Relaxed structures: Pnnm NiSb2(010) on P63/mmc K3Sb(0001)

8 cells of NiSb2(010) on 5 of K3Sb(0001), with [100] along [1-100]; the film is strained by +1.0% and −2.1% in the plane and +0.4% along its normal. The learned potential PET-MAD placed the film on the substrate, for up to three pairs of terminations. DFT then relaxed up to 6 Å on each side of the interface, with the rest of the substrate held and the rest of the film rigid, and the same atoms of each slab alone.

The interface (75 K, 32 Ni and 89 Sb atoms), relaxed in r2SCAN+rVV10:
196
Lattice="0 10.4444 0 -15.0752 -5.2222 0 0 0 51.2" pbc="T T F"
K -15.072 -1.74 6.795
K -9.042 -1.74 6.795
K -12.057 3.482 6.795
K -6.027 3.482 6.795
K -3.012 8.704 6.795
Sb -12.052 -3.476 8.528
Sb -15.067 1.746 8.528
Sb -9.037 1.746 8.528
Sb -3.007 1.746 8.528
Sb -6.022 6.968 8.528
K -12.056 -0.003 8.582
K -6.026 -0.003 8.582
K -15.071 5.22 8.582
K -9.041 5.22 8.582
K -3.011 5.22 8.582
K -9.054 -1.745 10.364
K -12.069 3.477 10.364
K -6.039 3.477 10.364
K -0.009 3.477 10.364
K -3.024 8.699 10.364
K -12.06 -3.482 12.139
K -9.045 1.741 12.139
K -3.015 1.741 12.139
K -6.03 6.963 12.139
K 0 6.963 12.139
Sb -9.045 -1.741 13.924
K -12.06 0 13.924
K -6.03 0 13.924
K 0 0 13.924
Sb -12.06 3.482 13.924
Sb -6.03 3.482 13.924
Sb 0 3.482 13.924
K -9.045 5.222 13.924
K -3.015 5.222 13.924
Sb -3.015 8.704 13.924
K -12.06 -3.482 15.71
K -9.045 1.741 15.71
K -3.015 1.741 15.71
K -6.03 6.963 15.71
K 0 6.963 15.71
K -9.045 -1.741 17.485
K -12.06 3.482 17.485
K -6.03 3.482 17.485
K 0 3.482 17.485
K -3.015 8.704 17.485
Sb -12.06 -3.482 19.27
K -12.06 0 19.27
K -6.03 0 19.27
K 0 0 19.27
Sb -9.045 1.741 19.27
Sb -3.015 1.741 19.27
K -9.045 5.222 19.27
K -3.015 5.222 19.27
Sb -6.03 6.963 19.27
Sb 0 6.963 19.27
K -9.045 -1.741 21.056
K -12.06 3.482 21.056
K -6.03 3.482 21.056
K 0 3.482 21.056
K -3.015 8.704 21.056
K -12.06 -3.482 22.831
K -9.045 1.741 22.831
K -3.015 1.741 22.831
K -6.03 6.963 22.831
K 0 6.963 22.831
Sb -9.045 -1.741 24.617
K -12.06 0 24.617
K -6.03 0 24.617
K 0 0 24.617
Sb -12.06 3.482 24.617
Sb -6.03 3.482 24.617
Sb 0 3.482 24.617
K -9.045 5.222 24.617
K -3.015 5.222 24.617
Sb -3.015 8.704 24.617
K -12.06 -3.482 26.402
K -9.045 1.741 26.402
K -3.015 1.741 26.402
K -6.03 6.963 26.402
K 0 6.963 26.402
K -6.046 3.36 28.195
K -11.941 3.675 28.196
K -0.192 3.656 28.163
K -3.176 8.489 28.195
K -8.822 -1.98 28.298
K -12.032 0.333 29.585
K -0.278 0.319 29.671
Sb -12.104 -3.414 29.767
Sb -5.686 6.605 29.838
Sb -0.162 6.997 29.796
Sb -3.543 1.473 29.854
Sb -8.837 1.627 29.893
K -9.381 4.984 30.739
K -2.758 4.719 30.8
K -6.226 -0.595 30.868
K -6.236 3.658 31.58
K -13.294 3.909 31.617
K -2.647 8.922 31.604
K -9.921 -1.369 31.659
K -14.086 -1.331 31.666
Sb -8.329 1.474 32.93
Sb -4.195 1.465 32.909
Sb -4.687 6.692 32.885
Sb -11.928 -3.741 32.995
Sb -0.681 1.442 33.044
Sb -0.564 6.701 32.978
Sb -11.881 1.425 33.094
Sb -8.045 6.85 33.132
Ni -6.279 0.391 34.022
Ni -2.583 5.592 34.024
Ni -10.024 5.558 34.134
Ni -13.85 0.299 34.217
Ni -2.514 0.251 34.221
Ni -13.792 5.545 34.183
Ni -6.326 5.472 34.248
Ni -10.034 0.272 34.254
Sb -11.962 -1.222 34.797
Sb -4.476 -1.222 34.754
Sb -11.9 3.957 34.819
Sb -8.227 3.952 34.761
Sb -4.373 3.99 34.756
Sb -0.713 3.971 34.775
Sb -0.594 9.216 34.769
Sb -8.11 -1.213 34.856
Sb -6.271 1.509 36.242
Sb -2.544 6.73 36.235
Sb -13.842 -3.716 36.329
Sb -10.034 6.727 36.302
Sb -13.824 1.484 36.353
Sb -10.064 1.471 36.379
Sb -2.526 1.457 36.352
Sb -6.286 6.675 36.379
Ni -11.933 -2.281 37.205
Ni -8.14 -2.264 37.218
Ni -8.167 2.937 37.187
Ni -4.389 2.946 37.184
Ni -11.93 2.959 37.21
Ni -0.658 2.959 37.194
Ni -4.417 8.175 37.186
Ni -0.636 8.16 37.191
Sb -6.26 -0.746 38.037
Sb -2.52 4.474 38.026
Sb -13.818 -0.804 38.075
Sb -10.036 -0.816 38.099
Sb -2.512 -0.817 38.081
Sb -13.822 4.439 38.062
Sb -10.025 4.449 38.054
Sb -6.271 4.397 38.088
Sb -11.927 -3.421 39.46
Sb -11.927 1.801 39.46
Sb -8.158 1.801 39.46
Sb -4.39 1.801 39.46
Sb -0.621 1.801 39.46
Sb -8.158 7.023 39.46
Sb -4.39 7.023 39.46
Sb -0.621 7.023 39.46
Ni -13.813 0.326 40.339
Ni -10.044 0.326 40.339
Ni -6.275 0.326 40.339
Ni -2.506 0.326 40.339
Ni -13.813 5.548 40.339
Ni -10.044 5.548 40.339
Ni -6.275 5.549 40.339
Ni -2.506 5.549 40.339
Sb -11.928 -1.138 41.189
Sb -8.159 -1.138 41.189
Sb -4.39 -1.138 41.189
Sb -11.928 4.084 41.189
Sb -8.159 4.084 41.189
Sb -4.39 4.084 41.189
Sb -0.621 4.084 41.189
Sb -0.621 9.307 41.189
Sb -13.812 -3.939 42.789
Sb -13.812 1.283 42.789
Sb -10.043 1.283 42.789
Sb -6.274 1.283 42.789
Sb -2.506 1.283 42.789
Sb -10.043 6.505 42.789
Sb -6.274 6.505 42.789
Sb -2.506 6.505 42.789
Ni -11.929 -2.334 43.312
Ni -8.16 -2.334 43.312
Ni -11.929 2.888 43.312
Ni -8.16 2.888 43.312
Ni -4.391 2.888 43.312
Ni -0.623 2.888 43.312
Ni -4.391 8.11 43.312
Ni -0.623 8.11 43.312
Sb -13.813 -1.116 44.445
Sb -10.044 -1.116 44.445
Sb -6.276 -1.116 44.445
Sb -13.813 4.106 44.445
Sb -10.044 4.106 44.445
Sb -6.276 4.106 44.445
Sb -2.507 4.106 44.445
Sb -2.507 9.328 44.445

The strained slab of Pnnm NiSb2(010) alone (32 Ni and 64 Sb atoms), relaxed in r2SCAN+rVV10:
96
Lattice="0 10.4444 0 -15.0752 -5.2222 0 0 0 25.6" pbc="T T F"
Sb -11.957 -3.751 7.084
Sb -11.957 1.471 7.084
Sb -8.188 1.471 7.084
Sb -4.419 1.471 7.084
Sb -0.651 1.471 7.084
Sb -8.188 6.693 7.084
Sb -4.419 6.693 7.084
Sb -0.651 6.693 7.084
Ni -13.843 0.224 8.215
Ni -10.074 0.224 8.215
Ni -6.305 0.224 8.215
Ni -2.537 0.224 8.215
Ni -13.843 5.446 8.215
Ni -10.074 5.446 8.215
Ni -6.305 5.446 8.215
Ni -2.537 5.446 8.215
Sb -11.961 -1.371 8.773
Sb -8.192 -1.371 8.773
Sb -4.423 -1.371 8.773
Sb -11.961 3.851 8.773
Sb -8.192 3.851 8.773
Sb -4.423 3.851 8.773
Sb -0.655 3.851 8.773
Sb -0.655 9.073 8.773
Sb -13.846 -3.743 10.325
Sb -13.846 1.479 10.325
Sb -10.078 1.479 10.325
Sb -6.309 1.479 10.325
Sb -2.54 1.479 10.325
Sb -10.078 6.702 10.325
Sb -6.309 6.702 10.325
Sb -2.54 6.701 10.325
Ni -11.954 -2.299 11.228
Ni -8.185 -2.299 11.228
Ni -11.954 2.923 11.228
Ni -8.185 2.923 11.228
Ni -4.416 2.923 11.228
Ni -0.648 2.923 11.228
Ni -4.416 8.145 11.228
Ni -0.648 8.145 11.228
Sb -13.824 -0.807 12.095
Sb -10.055 -0.807 12.095
Sb -6.286 -0.807 12.095
Sb -2.518 -0.807 12.095
Sb -13.824 4.415 12.095
Sb -10.055 4.415 12.095
Sb -6.286 4.415 12.095
Sb -2.518 4.415 12.095
Sb -11.944 -3.431 13.488
Sb -11.944 1.791 13.488
Sb -8.175 1.792 13.488
Sb -4.406 1.792 13.488
Sb -0.637 1.792 13.488
Sb -8.175 7.014 13.488
Sb -4.406 7.014 13.488
Sb -0.637 7.014 13.488
Ni -13.829 0.317 14.367
Ni -10.06 0.317 14.367
Ni -6.292 0.317 14.367
Ni -2.523 0.317 14.367
Ni -13.829 5.539 14.367
Ni -10.06 5.539 14.367
Ni -6.292 5.539 14.367
Ni -2.523 5.539 14.367
Sb -11.944 -1.147 15.216
Sb -8.175 -1.147 15.216
Sb -4.407 -1.147 15.216
Sb -11.944 4.075 15.216
Sb -8.175 4.075 15.216
Sb -4.407 4.075 15.216
Sb -0.638 4.075 15.216
Sb -0.638 9.297 15.216
Sb -13.828 -3.949 16.817
Sb -13.828 1.274 16.817
Sb -10.06 1.274 16.817
Sb -6.291 1.274 16.817
Sb -2.522 1.274 16.817
Sb -10.06 6.496 16.817
Sb -6.291 6.496 16.817
Sb -2.522 6.496 16.817
Ni -11.945 -2.344 17.34
Ni -8.177 -2.344 17.34
Ni -11.945 2.878 17.34
Ni -8.177 2.878 17.34
Ni -4.408 2.878 17.34
Ni -0.639 2.878 17.34
Ni -4.408 8.101 17.34
Ni -0.639 8.101 17.34
Sb -13.83 -1.126 18.473
Sb -10.061 -1.126 18.473
Sb -6.292 -1.126 18.473
Sb -13.83 4.096 18.473
Sb -10.061 4.096 18.473
Sb -6.292 4.096 18.473
Sb -2.523 4.096 18.473
Sb -2.523 9.319 18.473
